Relaxed surfaces of Cd5Cu2 (Ibam)

Miller indices refer to the conventional cell with roughly a = 6.8 Å, b = 13.2 Å, c = 5.8 Å. A slab's termination, or an adsorbate's site, needn't be the most stable one. Unless it was free, the lattice is the bulk crystal's, which may come from another functional.

A (112) slab with H added as an adsorbate (40 Cd, 16 Cu and 1 H atoms), relaxed in r2SCAN with the first 28 atoms held:
57
Lattice="7.8654 0 0 -0.1455 12.334 0 0 0 24.3161" pbc="T T F"
Cu 4.585 3.373 6.492
Cd 2.087 4.194 6.484
Cd 5.982 10.649 6.494
Cd 6.969 4.375 6.704
Cd 4.475 5.929 6.705
Cd 1.09 9.393 6.737
Cd 0.642 12.217 6.675
Cd 6.074 1.279 6.758
Cd 3.919 8.645 6.882
Cu 3.172 11.142 6.928
Cu 1.836 6.877 7.24
Cd 3.174 1.376 7.333
Cd 6.94 7.424 7.322
Cu 0.536 2.355 7.746
Cu 7.235 10.094 8.877
Cd 0.818 5.05 9.001
Cd 3.955 3.813 9.193
Cd 4.701 10.982 9.163
Cu 5.961 5.647 9.353
Cd 7.273 0.359 9.51
Cd 3.371 6.66 9.471
Cd 1.771 11.146 9.459
Cd 0.839 8.101 9.79
Cu 4.653 1.283 9.889
Cd 1.915 1.921 10.04
Cd 6.687 3.127 9.96
Cd 5.772 8.218 10.102
Cu 3.22 9.155 10.554
Cu 2.275 4.636 11.247
Cd 7.522 5.637 11.673
Cd 6.669 10.656 11.683
Cd 3.608 11.843 11.828
Cu 1.005 0.189 12.136
Cd 4.616 5.778 12.076
Cd 6.192 1.087 12.286
Cd 3.614 2.564 12.374
Cd 2.068 7.076 12.405
Cd 1.58 9.928 12.527
Cd 0.702 2.913 12.6
Cu 7.304 8.185 12.604
Cd 4.582 8.864 12.788
Cu 6.016 3.689 12.854
Cu 5.161 11.272 14.242
Cu 7.525 10.24 14.251
Cd 6.495 5.956 14.514
Cu 3.652 6.933 14.64
Cd 2.466 12.159 14.578
Cd 7.755 0.564 14.825
Cu 2.122 2.448 14.86
Cd 4.214 4.265 14.979
Cd 1.553 5.134 14.968
Cd 0.829 7.916 15.045
Cd 4.854 1.498 15.105
H 6.485 10.933 15.272
Cd 7.247 3.262 15.385
Cd 5.816 8.532 15.402
Cd 3.125 9.525 15.385

A (112) slab with H added as an adsorbate (40 Cd, 16 Cu and 1 H atoms), relaxed in r2SCAN with the first 28 atoms held:
57
Lattice="7.8654 0 0 -0.1455 12.334 0 0 0 24.3161" pbc="T T F"
Cu 4.585 3.373 6.492
Cd 2.087 4.194 6.484
Cd 5.982 10.649 6.494
Cd 6.969 4.375 6.704
Cd 4.475 5.929 6.705
Cd 1.09 9.393 6.737
Cd 0.642 12.217 6.675
Cd 6.074 1.279 6.758
Cd 3.919 8.645 6.882
Cu 3.172 11.142 6.928
Cu 1.836 6.877 7.24
Cd 3.174 1.376 7.333
Cd 6.94 7.424 7.322
Cu 0.536 2.355 7.746
Cu 7.235 10.094 8.877
Cd 0.818 5.05 9.001
Cd 3.955 3.813 9.193
Cd 4.701 10.982 9.163
Cu 5.961 5.647 9.353
Cd 7.273 0.359 9.51
Cd 3.371 6.66 9.471
Cd 1.771 11.146 9.459
Cd 0.839 8.101 9.79
Cu 4.653 1.283 9.889
Cd 1.915 1.921 10.04
Cd 6.687 3.127 9.96
Cd 5.772 8.218 10.102
Cu 3.22 9.155 10.554
Cu 2.26 4.64 11.253
Cd 7.554 5.551 11.703
Cd 6.668 10.631 11.783
Cd 3.534 11.826 11.765
Cu 0.956 0.151 11.968
Cd 4.644 5.734 12.068
Cd 6.209 1.082 12.271
Cd 3.715 2.664 12.326
Cd 2.095 7.128 12.332
Cu 7.355 8.123 12.455
Cd 0.778 2.813 12.644
Cd 1.505 9.966 12.722
Cu 6.104 3.682 12.944
Cd 4.645 8.797 12.864
Cu 4.962 11.424 13.998
Cd 2.492 0.107 14.453
Cd 6.419 6.395 14.507
Cu 3.626 6.91 14.575
Cd 7.481 0.127 14.905
Cu 2.331 2.668 14.873
Cd 1.564 5.146 14.987
Cd 6.557 9.524 15.027
Cd 4.888 1.576 15.071
Cd 4.409 4.404 15.076
Cd 1.041 7.872 15.064
Cd 7.388 3.136 15.324
Cd 3.572 9.475 15.484
Cu 1.068 10.443 15.62
H 2.428 10.904 16.298

A (112) slab with H added as an adsorbate (40 Cd, 16 Cu and 1 H atoms), relaxed in r2SCAN with the first 28 atoms held:
57
Lattice="7.8654 0 0 -0.1455 12.334 0 0 0 24.3161" pbc="T T F"
Cu 4.585 3.373 6.492
Cd 2.087 4.194 6.484
Cd 5.982 10.649 6.494
Cd 6.969 4.375 6.704
Cd 4.475 5.929 6.705
Cd 1.09 9.393 6.737
Cd 0.642 12.217 6.675
Cd 6.074 1.279 6.758
Cd 3.919 8.645 6.882
Cu 3.172 11.142 6.928
Cu 1.836 6.877 7.24
Cd 3.174 1.376 7.333
Cd 6.94 7.424 7.322
Cu 0.536 2.355 7.746
Cu 7.235 10.094 8.877
Cd 0.818 5.05 9.001
Cd 3.955 3.813 9.193
Cd 4.701 10.982 9.163
Cu 5.961 5.647 9.353
Cd 7.273 0.359 9.51
Cd 3.371 6.66 9.471
Cd 1.771 11.146 9.459
Cd 0.839 8.101 9.79
Cu 4.653 1.283 9.889
Cd 1.915 1.921 10.04
Cd 6.687 3.127 9.96
Cd 5.772 8.218 10.102
Cu 3.22 9.155 10.554
Cu 2.222 4.58 11.27
Cd 7.541 5.546 11.699
Cd 6.665 10.595 11.846
Cd 3.526 11.81 11.791
Cu 0.961 0.121 11.916
Cd 4.607 5.635 12.042
Cd 6.184 1.045 12.263
Cd 2.097 7.082 12.333
Cd 3.677 2.588 12.359
Cu 7.376 8.095 12.594
Cd 0.749 2.754 12.668
Cd 1.509 9.933 12.735
Cd 4.627 8.686 12.792
Cu 6.091 3.643 12.923
Cu 4.953 11.379 14.041
Cd 6.437 6.237 14.49
Cu 3.667 6.838 14.582
Cd 2.322 12.271 14.569
Cd 7.467 0.135 14.895
Cu 2.293 2.532 14.867
Cd 4.835 1.48 15.128
Cd 4.388 4.302 15.072
Cd 1.07 7.73 15.08
Cd 6.285 9.322 15.06
Cd 1.601 5.027 15.153
Cd 7.321 3.106 15.328
Cd 3.391 9.546 15.363
Cu 0.846 10.31 15.479
H -0.015 9.242 16.316

A (112) slab (40 Cd and 16 Cu atoms), relaxed in r2SCAN with the first 28 atoms held:
56
Lattice="7.8654 0 0 -0.1455 12.334 0 0 0 24.3161" pbc="T T F"
Cu 4.585 3.373 6.492
Cd 2.087 4.194 6.484
Cd 5.982 10.649 6.494
Cd 6.969 4.375 6.704
Cd 4.475 5.929 6.705
Cd 1.09 9.393 6.737
Cd 0.642 12.217 6.675
Cd 6.074 1.279 6.758
Cd 3.919 8.645 6.882
Cu 3.172 11.142 6.928
Cu 1.836 6.877 7.24
Cd 3.174 1.376 7.333
Cd 6.94 7.424 7.322
Cu 0.536 2.355 7.746
Cu 7.235 10.094 8.877
Cd 0.818 5.05 9.001
Cd 3.955 3.813 9.193
Cd 4.701 10.982 9.163
Cu 5.961 5.647 9.353
Cd 7.273 0.359 9.51
Cd 3.371 6.66 9.471
Cd 1.771 11.146 9.459
Cd 0.839 8.101 9.79
Cu 4.653 1.283 9.889
Cd 1.915 1.921 10.04
Cd 6.687 3.127 9.96
Cd 5.772 8.218 10.102
Cu 3.22 9.155 10.554
Cu 2.211 4.61 11.261
Cd 7.491 5.617 11.712
Cd 6.604 10.637 11.728
Cd 3.582 11.87 11.872
Cu 0.941 0.135 11.998
Cd 4.577 5.698 12.078
Cd 6.18 1.08 12.334
Cd 3.613 2.598 12.386
Cd 2.038 7.042 12.437
Cd 1.571 9.895 12.447
Cd 0.69 2.825 12.643
Cu 7.306 8.182 12.639
Cd 4.567 8.773 12.772
Cu 6.024 3.674 12.913
Cu 7.673 10.481 14.249
Cu 5.211 11.276 14.191
Cd 2.094 12.235 14.509
Cd 6.416 6.114 14.574
Cu 3.672 6.999 14.671
Cu 2.079 2.544 14.932
Cd 4.222 4.292 15.031
Cd 1.542 5.231 15.022
Cd 4.626 1.423 15.12
Cd 0.873 8.048 15.065
Cd 7.412 0.534 15.191
Cd 5.93 8.844 15.327
Cd 3.177 9.7 15.305
Cd 7.227 3.337 15.36

A (112) slab (40 Cd and 16 Cu atoms), relaxed in r2SCAN with the first 28 atoms held:
56
Lattice="7.8654 0 0 -0.1455 12.334 0 0 0 24.3161" pbc="T T F"
Cu 4.585 3.373 6.492
Cd 2.087 4.194 6.484
Cd 5.982 10.649 6.494
Cd 6.969 4.375 6.704
Cd 4.475 5.929 6.705
Cd 1.09 9.393 6.737
Cd 0.642 12.217 6.675
Cd 6.074 1.279 6.758
Cd 3.919 8.645 6.882
Cu 3.172 11.142 6.928
Cu 1.836 6.877 7.24
Cd 3.174 1.376 7.333
Cd 6.94 7.424 7.322
Cu 0.536 2.355 7.746
Cu 7.235 10.094 8.877
Cd 0.818 5.05 9.001
Cd 3.955 3.813 9.193
Cd 4.701 10.982 9.163
Cu 5.961 5.647 9.353
Cd 7.273 0.359 9.51
Cd 3.371 6.66 9.471
Cd 1.771 11.146 9.459
Cd 0.839 8.101 9.79
Cu 4.653 1.283 9.889
Cd 1.915 1.921 10.04
Cd 6.687 3.127 9.96
Cd 5.772 8.218 10.102
Cu 3.22 9.155 10.554
Cu 2.228 4.591 11.262
Cd 7.538 5.528 11.72
Cd 3.54 11.825 11.775
Cu 0.95 0.135 11.935
Cd 6.634 10.622 11.869
Cd 4.61 5.649 12.038
Cd 6.186 1.063 12.297
Cd 3.671 2.605 12.372
Cd 2.075 7.085 12.36
Cu 7.358 8.101 12.469
Cd 1.501 9.938 12.634
Cd 0.748 2.768 12.667
Cd 4.631 8.699 12.817
Cu 6.075 3.652 12.951
Cu 4.928 11.408 14.076
Cd 2.454 0.045 14.483
Cd 6.396 6.325 14.508
Cu 3.624 6.874 14.575
Cu 2.281 2.616 14.897
Cd 7.423 0.152 15.003
Cd 1.551 5.117 14.997
Cd 4.83 1.544 15.132
Cd 4.373 4.361 15.1
Cd 0.991 7.832 15.111
Cd 6.375 9.393 15.09
Cd 7.342 3.137 15.338
Cd 3.388 9.566 15.346
Cu 0.892 10.389 15.337

A (112) slab with CO added as an adsorbate (1 C, 40 Cd, 16 Cu and 1 O atoms), relaxed in r2SCAN with the first 28 atoms held:
58
Lattice="7.8654 0 0 -0.1455 12.334 0 0 0 24.3161" pbc="T T F"
Cu 4.585 3.373 6.492
Cd 2.087 4.194 6.484
Cd 5.982 10.649 6.494
Cd 6.969 4.375 6.704
Cd 4.475 5.929 6.705
Cd 1.09 9.393 6.737
Cd 0.642 12.217 6.675
Cd 6.074 1.279 6.758
Cd 3.919 8.645 6.882
Cu 3.172 11.142 6.928
Cu 1.836 6.877 7.24
Cd 3.174 1.376 7.333
Cd 6.94 7.424 7.322
Cu 0.536 2.355 7.746
Cu 7.235 10.094 8.877
Cd 0.818 5.05 9.001
Cd 3.955 3.813 9.193
Cd 4.701 10.982 9.163
Cu 5.961 5.647 9.353
Cd 7.273 0.359 9.51
Cd 3.371 6.66 9.471
Cd 1.771 11.146 9.459
Cd 0.839 8.101 9.79
Cu 4.653 1.283 9.889
Cd 1.915 1.921 10.04
Cd 6.687 3.127 9.96
Cd 5.772 8.218 10.102
Cu 3.22 9.155 10.554
Cu 2.261 4.639 11.28
Cd 7.568 5.545 11.714
Cd 6.686 10.625 11.757
Cd 3.524 11.781 11.786
Cu 0.978 0.149 11.945
Cd 4.641 5.696 12.046
Cd 6.205 1.057 12.286
Cd 3.7 2.605 12.344
Cd 2.105 7.178 12.347
Cu 7.391 8.125 12.422
Cd 0.775 2.79 12.647
Cd 4.683 8.761 12.832
Cu 6.099 3.663 12.937
Cd 1.44 10.015 12.926
Cu 4.985 11.414 14.041
Cd 6.451 6.383 14.495
Cu 3.667 6.892 14.546
Cd 2.526 0.017 14.559
Cd 7.514 0.103 14.923
Cu 2.334 2.616 14.854
Cd 1.581 5.132 14.887
Cd 6.555 9.478 15.021
Cd 4.896 1.555 15.099
Cd 4.417 4.382 15.069
Cd 1.081 7.871 15.164
Cd 7.399 3.116 15.321
Cd 3.508 9.569 15.377
Cu 1.027 10.428 15.887
C 1.091 10.766 17.69
O 1.121 10.984 18.809
